Relaxed structures from a DFT study of these cases:
- RuO4 adsorbed on a full inhibitor layer of trimethoxy(propyl)silane (bound by Si(nPr)(OMe)3 + H* → SiC5H13O2* + CH4O; 2.8 per nm²), less one molecule per cell, on amorphous SiO2 with 4.1 OH per nm²
- the reaction O-H* + RuO4 → O-RuO3(OH)* at a full inhibitor layer of trimethoxy(propyl)silane (bound by Si(nPr)(OMe)3 + H* → SiC5H13O2* + CH4O; 2.8 per nm²) on amorphous SiO2 with 4.1 OH per nm²
- the reaction [C5H12O2Si]H* + RuO4 → [C5H12O2Si]ORuO2(OH)* at a full inhibitor layer of trimethoxy(propyl)silane (bound by Si(nPr)(OMe)3 + H* → SiC5H13O2* + CH4O; 2.8 per nm²), less one molecule per cell, on amorphous SiO2 with 4.1 OH per nm²
- the reaction [C5H12O2Si]H* + RuO4 → [C5H12O2Si]ORuO2(OH)* at a full inhibitor layer of trimethoxy(propyl)silane (bound by Si(nPr)(OMe)3 + H* → SiC5H13O2* + CH4O; 2.8 per nm²) on amorphous SiO2 with 4.1 OH per nm²
- RuO4 adsorbed on a full inhibitor layer of trimethoxy(propyl)silane (bound by Si(nPr)(OMe)3 + H* → SiC5H13O2* + CH4O; 2.8 per nm²) on amorphous SiO2 with 4.1 OH per nm²

They can include metastable forms and reference structures, such as a clean host or a free molecule. Learned potentials proposed many of the starting structures, and made any amorphous part.

A slab (C15H48O70RuSi32), relaxed in r2SCAN+rVV10 with the first 34 atoms held:
166
Lattice="12.0481 0 0 -0.1842 12.0409 0 0 0 27.5" pbc="T T F"
H 6.495 8.504 6
H 1.397 2.37 6.221
H 5.891 4.253 6.189
H 11.44 11.547 6.235
O 0.269 11.591 6.618
O 0.771 2.226 6.933
O 8.161 3.645 7.092
H 10.633 4.226 7.212
Si 6.606 3.958 7.436
Si 6.571 8.685 7.449
Si 0.771 0.764 7.654
O 7.192 10.182 7.743
H 2.94 4.14 7.884
Si 9.444 3.98 8.027
O 5.941 2.668 8.148
O 7.549 7.546 8.092
O 5.076 8.57 8.086
O 2.237 0.405 8.21
O 6.488 5.182 8.481
O 9.145 0.083 8.704
O 11.695 0.874 8.784
O 9.067 5.368 8.81
O 3.884 10.753 8.875
O 9.703 2.679 8.951
Si 7.654 6.183 8.968
Si 7.948 10.878 9
Si 3.326 0.06 9.347
Si 10.2 1.178 9.301
Si 4.285 9.267 9.312
O 8.806 9.659 9.647
O 2.968 8.441 9.835
O 6.863 11.426 10.101
O 5.329 9.28 10.562
O 2.308 11.819 10.685
Si 3.018 4.302 9.329
O 3.015 5.895 9.485
O 4.473 1.162 9.663
Si 5.362 2.514 9.659
O 4.382 3.743 9.992
O 1.797 3.593 10.128
O 7.305 6.463 10.519
Si 2.841 7.03 10.592
O 6.563 2.629 10.756
O 10.35 1.09 10.901
Si 9.197 9.477 11.219
O 1.398 6.788 11.304
O 10.669 10.029 11.511
O 11.751 3.275 11.56
O 4.119 7.052 11.605
Si 1.324 3.322 11.654
O 9.014 7.96 11.724
Si 7.112 11.48 11.718
O 9.068 3.169 11.826
Si 10.491 2.336 11.921
Si 4.97 8.414 11.924
O 7.966 0.863 12.028
Si 7.603 2.427 11.976
Si 7.662 7.092 11.96
Si 1.986 0.3 12.122
O 8.165 10.342 12.101
O 1.982 1.932 12.193
O 0.293 11.854 12.327
O 6.406 7.975 12.521
O 1.764 4.574 12.617
Si 1.205 6.105 12.776
Si 11.402 10.645 12.815
O 5.905 11.322 12.789
O 4.006 9.293 12.873
O 7.954 5.957 13.049
O 0.252 9.404 13.342
O 2.711 11.628 13.252
O 10.746 1.837 13.419
O 7.043 2.802 13.443
O 11.777 6.019 13.446
H 9.329 3.873 13.573
O 1.954 7.204 13.726
Si 3.343 10.309 13.95
O 10.357 11.303 13.881
Si 1.143 8.497 14.348
Si 5.922 11.357 14.438
Si 10.256 0.75 14.517
O 9.287 4.217 14.476
Si 8.6 5.685 14.51
H 0.616 3.084 14.746
O 8.709 1.112 14.82
Si 7.325 1.974 14.84
O 9.733 6.802 14.843
H 2.136 2.155 14.925
H 5.117 7.59 14.907
O 2.297 9.486 14.882
O 4.491 10.808 14.945
O 6.188 0.832 14.955
Si 11.313 6.48 14.963
O 7.038 10.394 15.089
C 1.479 2.896 15.389
O 0.089 7.837 15.379
H 9.565 9.285 15.391
H 2.036 3.827 15.504
O 7.504 5.645 15.696
O 11.072 0.92 15.877
H 7.256 3.899 16.032
C 5.214 7.711 15.988
O 7.118 2.936 16.112
O 11.644 5.347 16.055
H 7.253 6.512 16.088
O 6.563 8.07 16.323
H 4.504 8.465 16.331
C 9.748 9.488 16.446
H 4.986 6.762 16.475
H 10.326 10.409 16.532
O 1.073 11.835 16.481
O 4.252 2.572 16.579
Si 7.034 9.644 16.564
H 3.279 0.205 16.721
O 1.052 2.471 16.68
H 2.286 6.286 16.752
Si 0.285 1.047 16.903
H 9.593 3.233 16.87
H 10.309 8.666 16.879
H 2.571 10.596 17.107
O 8.525 9.635 17.171
C 2.301 11.648 17.176
H 4.89 10.298 17.568
H 6.06 11.59 17.612
Si 11.611 5.364 17.702
H 8.831 4.535 17.811
C 2.271 6.337 17.849
C 5.942 10.513 17.784
C 9.522 3.687 17.859
H 1.009 8.111 17.919
H 2.74 8.456 17.908
O 5.63 4.511 18.016
O 10.766 6.743 17.991
Ru 4.924 2.979 18.066
H 1.618 4.291 18.209
H 3.28 6.064 18.177
H 2.217 11.918 18.235
O 10.811 4.09 18.314
C 1.98 7.768 18.286
C 1.271 5.312 18.402
H 9.91 11.677 18.394
O 6.029 1.813 18.574
H 9.123 2.951 18.559
C 11.799 0.939 18.665
H 11.398 10.825 18.732
H 11.224 1.837 18.906
C 10.818 11.714 19.004
H 9.668 8.028 19.131
H 6.662 8.06 19.053
O 3.674 3.023 19.194
H 0.646 0.999 19.298
C 10.336 7.177 19.273
C 6.249 10.19 19.254
H 1.977 7.848 19.376
H 4.971 8.438 19.379
H 1.213 5.401 19.494
H 7.289 10.449 19.469
C 6 8.728 19.611
H 9.797 6.383 19.798
H 11.187 7.493 19.885
H 5.632 10.831 19.892
C 10.435 11.639 20.476
H 6.164 8.548 20.674
H 9.864 10.733 20.693
H 10.009 0.458 20.762
H 11.323 11.639 21.112

A slab (C15H48O70RuSi32), relaxed in r2SCAN+rVV10 with the first 34 atoms held:
166
Lattice="12.0481 0 0 -0.1842 12.0409 0 0 0 27.5" pbc="T T F"
H 6.495 8.504 6
H 1.397 2.37 6.221
H 5.891 4.253 6.189
H 11.44 11.547 6.235
O 0.269 11.591 6.618
O 0.771 2.226 6.933
O 8.161 3.645 7.092
H 10.633 4.226 7.212
Si 6.606 3.958 7.436
Si 6.571 8.685 7.449
Si 0.771 0.764 7.654
O 7.192 10.182 7.743
H 2.94 4.14 7.884
Si 9.444 3.98 8.027
O 5.941 2.668 8.148
O 7.549 7.546 8.092
O 5.076 8.57 8.086
O 2.237 0.405 8.21
O 6.488 5.182 8.481
O 9.145 0.083 8.704
O 11.695 0.874 8.784
O 9.067 5.368 8.81
O 3.884 10.753 8.875
O 9.703 2.679 8.951
Si 7.654 6.183 8.968
Si 7.948 10.878 9
Si 3.326 0.06 9.347
Si 10.2 1.178 9.301
Si 4.285 9.267 9.312
O 8.806 9.659 9.647
O 2.968 8.441 9.835
O 6.863 11.426 10.101
O 5.329 9.28 10.562
O 2.308 11.819 10.685
Si 3.016 4.307 9.33
O 3.013 5.899 9.485
O 4.473 1.163 9.664
Si 5.361 2.516 9.659
O 4.381 3.745 9.992
O 1.798 3.606 10.141
O 7.331 6.453 10.527
Si 2.84 7.031 10.595
O 6.562 2.637 10.758
O 10.337 1.069 10.9
Si 9.198 9.492 11.22
O 1.397 6.791 11.307
O 10.667 10.057 11.502
O 11.753 3.242 11.56
O 4.121 7.05 11.605
Si 1.323 3.322 11.664
O 9.032 7.975 11.726
Si 7.101 11.483 11.714
O 9.08 3.16 11.802
Si 10.492 2.311 11.922
Si 4.98 8.407 11.926
Si 7.61 2.44 11.972
Si 7.693 7.09 11.967
Si 1.989 0.306 12.121
O 7.939 0.87 12.053
O 8.161 10.354 12.1
O 2.003 1.939 12.199
O 0.287 11.885 12.331
O 6.42 7.96 12.51
O 1.721 4.58 12.638
O 5.865 11.316 12.745
Si 1.173 6.118 12.779
Si 11.405 10.662 12.807
O 4.017 9.277 12.887
O 8.029 5.976 13.065
O 2.706 11.616 13.246
O 0.276 9.426 13.307
O 10.728 1.815 13.423
O 7.083 2.853 13.446
O 11.733 6.069 13.437
H 9.421 3.871 13.529
O 1.928 7.205 13.737
Si 3.343 10.3 13.949
O 10.356 11.289 13.89
Si 1.13 8.515 14.341
O 9.415 4.205 14.433
Si 5.894 11.379 14.392
Si 10.246 0.732 14.531
Si 8.634 5.628 14.531
H 0.879 2.814 14.705
O 8.697 1.104 14.836
Si 7.324 1.969 14.815
O 6.138 0.875 14.861
H 5.75 7.458 14.927
O 2.295 9.487 14.882
O 4.483 10.824 14.943
Si 11.329 6.493 14.987
O 9.728 6.726 15.011
O 7.062 10.485 15.023
H 2.328 1.826 15.056
C 1.682 2.63 15.426
O 0.048 7.893 15.363
H 2.274 3.541 15.521
H 7.083 4.569 15.539
H 9.752 9.298 15.475
O 7.437 5.487 15.617
O 11.067 0.902 15.886
O 7.091 2.982 16.049
O 11.838 5.383 16.039
C 5.684 7.757 15.974
H 4.892 8.506 16.077
O 6.942 8.248 16.427
H 2.726 6.176 16.477
C 9.86 9.459 16.548
Si 7.207 9.852 16.548
H 5.418 6.883 16.567
O 0.96 11.67 16.617
O 1.14 2.312 16.702
H 10.729 10.095 16.721
Si 0.25 0.967 16.95
H 10.011 8.499 17.038
O 8.707 10.109 17.088
H 2.534 10.459 17.098
H 3.087 0.152 17.17
H 7.144 4.761 17.238
H 9.538 3.674 17.295
H 5.743 11.652 17.341
C 2.142 11.434 17.379
O 5.173 1.879 17.492
C 2.786 6.184 17.573
Si 0.01 5.422 17.669
H 3.383 8.269 17.705
H 5.085 10.096 17.725
C 6.021 10.668 17.732
O 7.843 1.299 17.766
H 3.796 5.843 17.822
H 1.636 8.022 17.777
H 2.029 4.163 17.894
Ru 6.66 2.476 17.987
O 6.845 4.346 18.079
O 11.407 6.872 18.081
C 2.6 7.609 18.083
C 9.791 4.184 18.232
C 1.773 5.193 18.161
H 9.342 5.183 18.226
O 11.199 4.243 18.396
H 9.911 11.604 18.395
H 1.929 11.433 18.454
C 11.689 0.995 18.69
H 11.068 1.888 18.804
H 11.373 10.905 19.046
H 9.374 3.629 19.077
C 10.723 11.785 19.104
H 2.646 7.636 19.176
C 6.532 10.782 19.173
H 7.464 11.358 19.187
H 1.816 5.232 19.258
H 7.56 8.876 19.291
H 0.494 1.157 19.36
C 11.247 7.324 19.415
H 10.54 8.156 19.409
O 6.531 2.566 19.668
H 0.151 7.678 19.822
H 5.873 8.813 19.805
C 6.779 9.426 19.823
H 5.806 11.345 19.772
H 10.858 6.534 20.065
C 10.139 11.896 20.507
H 9.633 0.702 20.573
H 9.586 10.995 20.782
H 7.092 9.535 20.863
H 11.107 0.013 21.253

A slab (C15H48O66Si32), relaxed in r2SCAN+rVV10 with the first 34 atoms held:
161
Lattice="12.0481 0 0 -0.1842 12.0409 0 0 0 30" pbc="T T F"
H 6.495 8.504 6
H 1.397 2.37 6.221
H 5.891 4.253 6.189
H 11.44 11.547 6.235
O 0.269 11.591 6.618
O 0.771 2.226 6.933
O 8.161 3.645 7.092
H 10.633 4.226 7.212
Si 6.606 3.958 7.436
Si 6.571 8.685 7.449
Si 0.771 0.764 7.654
O 7.192 10.182 7.744
H 2.94 4.14 7.884
Si 9.444 3.98 8.027
O 5.941 2.668 8.148
O 7.549 7.546 8.092
O 5.076 8.57 8.086
O 2.237 0.405 8.21
O 6.488 5.182 8.481
O 9.145 0.083 8.704
O 11.695 0.874 8.784
O 9.067 5.368 8.81
O 3.884 10.753 8.875
O 9.703 2.679 8.951
Si 7.654 6.183 8.968
Si 7.948 10.878 9.001
Si 3.326 0.06 9.346
Si 10.2 1.178 9.301
Si 4.285 9.267 9.312
O 8.806 9.659 9.647
O 2.968 8.441 9.835
O 6.863 11.426 10.101
O 5.329 9.28 10.562
O 2.308 11.819 10.685
Si 3.012 4.304 9.326
O 3.046 5.899 9.464
O 4.472 1.158 9.659
Si 5.357 2.512 9.659
O 4.367 3.733 9.992
O 1.78 3.632 10.139
O 7.306 6.46 10.519
Si 2.861 7.024 10.574
O 6.533 2.624 10.773
O 10.346 1.111 10.903
Si 9.184 9.467 11.219
O 1.413 6.787 11.269
O 10.659 10.025 11.482
O 11.721 3.297 11.562
O 4.125 7.049 11.604
Si 1.288 3.338 11.656
O 9.009 7.953 11.742
Si 7.111 11.485 11.72
O 9.027 3.181 11.761
Si 10.442 2.378 11.923
Si 4.984 8.405 11.922
O 7.949 0.868 12.038
Si 7.594 2.441 11.981
Si 7.673 7.056 11.97
Si 1.974 0.317 12.108
O 8.16 10.341 12.102
O 1.963 1.948 12.188
O 0.281 11.87 12.303
O 6.41 7.939 12.531
O 1.713 4.583 12.641
Si 1.181 6.125 12.734
Si 11.404 10.647 12.771
O 5.904 11.307 12.795
O 4.015 9.289 12.872
O 7.983 5.889 13.028
O 2.693 11.636 13.243
O 11.715 6.134 13.318
O 0.278 9.412 13.269
O 10.727 1.83 13.404
O 7.03 2.793 13.457
O 1.932 7.198 13.716
Si 3.331 10.313 13.928
O 10.367 11.275 13.863
Si 1.128 8.511 14.305
Si 5.903 11.349 14.441
Si 10.243 0.726 14.474
O 9.315 4.17 14.538
Si 8.585 5.619 14.507
O 8.695 1.046 14.802
Si 7.335 1.952 14.834
H 0.989 2.545 14.794
Si 11.279 6.536 14.849
O 9.687 6.785 14.834
H 4.594 7.694 14.842
O 2.279 9.493 14.857
O 4.46 10.819 14.944
O 6.184 0.817 14.964
H 2.491 1.64 15.14
O 6.989 10.355 15.115
O 0.039 7.881 15.325
H 9.683 3.925 15.404
H 9.581 9.315 15.352
C 1.789 2.387 15.523
H 2.32 3.329 15.663
O 7.438 5.605 15.65
O 11.056 0.91 15.842
O 11.712 5.35 15.861
H 7.047 6.478 15.896
C 4.871 7.596 15.892
H 7.19 3.853 16.033
O 7.215 2.885 16.134
O 6.25 7.92 16.079
H 4.724 6.559 16.196
C 9.577 9.515 16.422
H 4.224 8.241 16.492
Si 6.869 9.409 16.456
H 9.735 10.582 16.582
O 0.637 11.345 16.704
O 1.255 1.986 16.782
H 10.385 8.955 16.886
Si 0.166 0.786 16.967
O 8.351 9.098 17.019
H 2.1 5.952 17.111
H 2.633 11.328 17.289
O 10.223 3.946 17.41
Si 11.319 5.171 17.435
H 1.77 9.779 17.371
H 4.783 10.26 17.386
C 1.678 10.853 17.536
H 9.117 0.273 17.703
C 5.804 10.163 17.77
O 10.567 6.557 17.86
H 6.138 11.189 17.965
H 8.571 3.005 18.156
H 1.183 3.88 18.198
C 1.855 5.948 18.178
C 9.193 3.862 18.398
H 8.574 4.763 18.379
C 0.788 4.871 18.442
H 1.446 6.943 18.39
H 1.462 11.026 18.597
C 11.605 0.928 18.71
C 9.209 0.054 18.77
H 11.133 1.907 18.839
H 3.577 4.768 18.755
H 3.864 6.511 18.792
H 5.595 8.295 18.845
H 10.809 10.887 18.773
C 3.124 5.733 18.992
H 9.797 8.029 19.03
H 8.403 11.225 18.987
C 10.422 7.142 19.14
C 5.795 9.349 19.07
C 10.474 11.849 19.175
H 8.798 0.909 19.311
H 0.456 0.953 19.337
H 9.62 3.734 19.398
H 0.534 4.85 19.509
H 6.792 9.37 19.52
H 11.392 7.436 19.553
H 3.754 9.784 19.645
H 9.934 6.459 19.842
H 2.909 5.744 20.063
C 4.76 9.855 20.067
H 4.939 10.903 20.317
H 10.523 11.753 20.264
H 4.776 9.278 20.994

A slab (C15H48O70RuSi32), relaxed in r2SCAN+rVV10 with the first 34 atoms held:
166
Lattice="12.0481 0 0 -0.1842 12.0409 0 0 0 27.5" pbc="T T F"
H 6.495 8.504 6
H 1.397 2.37 6.221
H 5.891 4.253 6.189
H 11.44 11.547 6.235
O 0.269 11.591 6.618
O 0.771 2.226 6.933
O 8.161 3.645 7.092
H 10.633 4.226 7.212
Si 6.606 3.958 7.436
Si 6.571 8.685 7.449
Si 0.771 0.764 7.654
O 7.192 10.182 7.743
H 2.94 4.14 7.884
Si 9.444 3.98 8.027
O 5.941 2.668 8.148
O 7.549 7.546 8.092
O 5.076 8.57 8.086
O 2.237 0.405 8.21
O 6.488 5.182 8.481
O 9.145 0.083 8.704
O 11.695 0.874 8.784
O 9.067 5.368 8.81
O 3.884 10.753 8.875
O 9.703 2.679 8.951
Si 7.654 6.183 8.968
Si 7.948 10.878 9
Si 3.326 0.06 9.347
Si 10.2 1.178 9.301
Si 4.285 9.267 9.312
O 8.806 9.659 9.647
O 2.968 8.441 9.835
O 6.863 11.426 10.101
O 5.329 9.28 10.562
O 2.308 11.819 10.685
Si 3.007 4.304 9.326
O 3.033 5.899 9.471
O 4.472 1.159 9.659
Si 5.356 2.514 9.66
O 4.362 3.733 9.991
O 1.771 3.628 10.129
O 7.314 6.456 10.523
Si 2.856 7.027 10.579
O 6.528 2.631 10.778
O 10.346 1.114 10.903
Si 9.188 9.47 11.217
O 1.408 6.8 11.278
O 10.667 10.022 11.47
Si 1.287 3.339 11.648
O 11.719 3.3 11.569
O 4.124 7.049 11.604
O 9.012 7.957 11.744
Si 7.112 11.486 11.72
O 9.025 3.184 11.766
Si 10.439 2.378 11.925
Si 4.983 8.406 11.924
O 7.947 0.872 12.031
Si 7.591 2.443 11.985
Si 7.678 7.059 11.973
Si 1.975 0.319 12.105
O 8.167 10.346 12.101
O 1.965 1.95 12.177
O 0.284 11.869 12.301
O 6.41 7.939 12.529
O 1.72 4.588 12.627
Si 1.182 6.126 12.739
Si 11.41 10.641 12.761
O 5.908 11.308 12.797
O 4.012 9.29 12.872
O 7.999 5.902 13.041
O 2.697 11.641 13.239
O 11.718 6.114 13.336
O 0.279 9.404 13.263
O 10.723 1.826 13.406
O 7.031 2.789 13.465
O 1.927 7.195 13.729
O 10.367 11.264 13.847
Si 3.328 10.317 13.927
Si 1.129 8.514 14.31
Si 5.901 11.345 14.444
Si 10.24 0.711 14.466
Si 8.584 5.623 14.524
H 0.884 2.805 14.605
O 9.32 4.175 14.556
O 8.688 1.021 14.784
Si 7.34 1.939 14.839
Si 11.291 6.523 14.865
O 9.698 6.769 14.879
H 4.506 7.685 14.898
O 2.273 9.502 14.857
O 4.456 10.82 14.942
O 6.183 0.812 14.973
H 2.137 1.582 14.955
O 6.975 10.336 15.113
C 1.659 2.5 15.311
O 0.029 7.889 15.324
H 9.564 9.345 15.296
H 2.415 3.283 15.364
H 9.673 3.942 15.429
O 7.422 5.608 15.653
O 11.035 0.872 15.844
O 11.765 5.366 15.896
H 6.998 6.471 15.879
C 4.796 7.624 15.947
H 7.194 3.836 16.042
O 7.258 2.87 16.145
O 6.191 7.909 16.093
H 4.619 6.607 16.299
C 9.516 9.582 16.357
H 4.183 8.315 16.529
Si 6.846 9.385 16.451
H 9.534 10.665 16.484
O 1.094 2.317 16.608
O 0.917 11.675 16.641
H 2.221 4.849 16.824
H 10.387 9.154 16.848
Si 0.205 0.978 16.909
O 8.346 9.021 16.952
H 3.06 0.191 17.088
H 2.506 10.491 17.118
H 4.842 10.422 17.371
C 2.128 11.481 17.364
O 10.154 4.197 17.5
Si 11.431 5.219 17.486
H 0.21 8.111 17.607
H 9.128 0.467 17.666
H 2.201 6.298 17.807
C 5.836 10.199 17.772
C 2.176 5.203 17.857
O 10.946 6.763 17.888
O 0.916 8.68 17.972
H 6.283 11.177 17.989
H 4.321 5.043 18.184
H 8.536 3.242 18.294
H 1.956 11.531 18.446
C 9.145 4.119 18.505
C 0.853 4.734 18.488
H 8.505 5.005 18.467
H 0.879 3.648 18.592
H 3.403 3.602 18.629
C 3.385 4.694 18.628
H 10.864 11.018 18.557
C 9.258 0.176 18.712
C 11.653 1.06 18.656
H 11.159 2.02 18.836
H 5.263 8.403 18.838
H 10.083 8.299 18.868
H 8.456 11.336 18.898
C 10.534 11.94 19.049
C 10.529 7.327 19.101
C 5.7 9.382 19.062
H 8.87 0.993 19.326
H 0.496 1.057 19.296
H 9.586 4.024 19.503
H 0.754 5.155 19.496
H 6.692 9.181 19.479
H 9.785 6.694 19.597
H 3.358 5.038 19.664
H 3.841 10.294 19.698
Ru 1.065 8.517 19.829
O 2.387 7.521 20.111
O 11.557 7.464 20.054
C 4.838 10.09 20.101
H 10.622 11.746 20.121
H 5.276 11.05 20.383
O 0.749 10.018 20.509
H 4.717 9.489 21.004
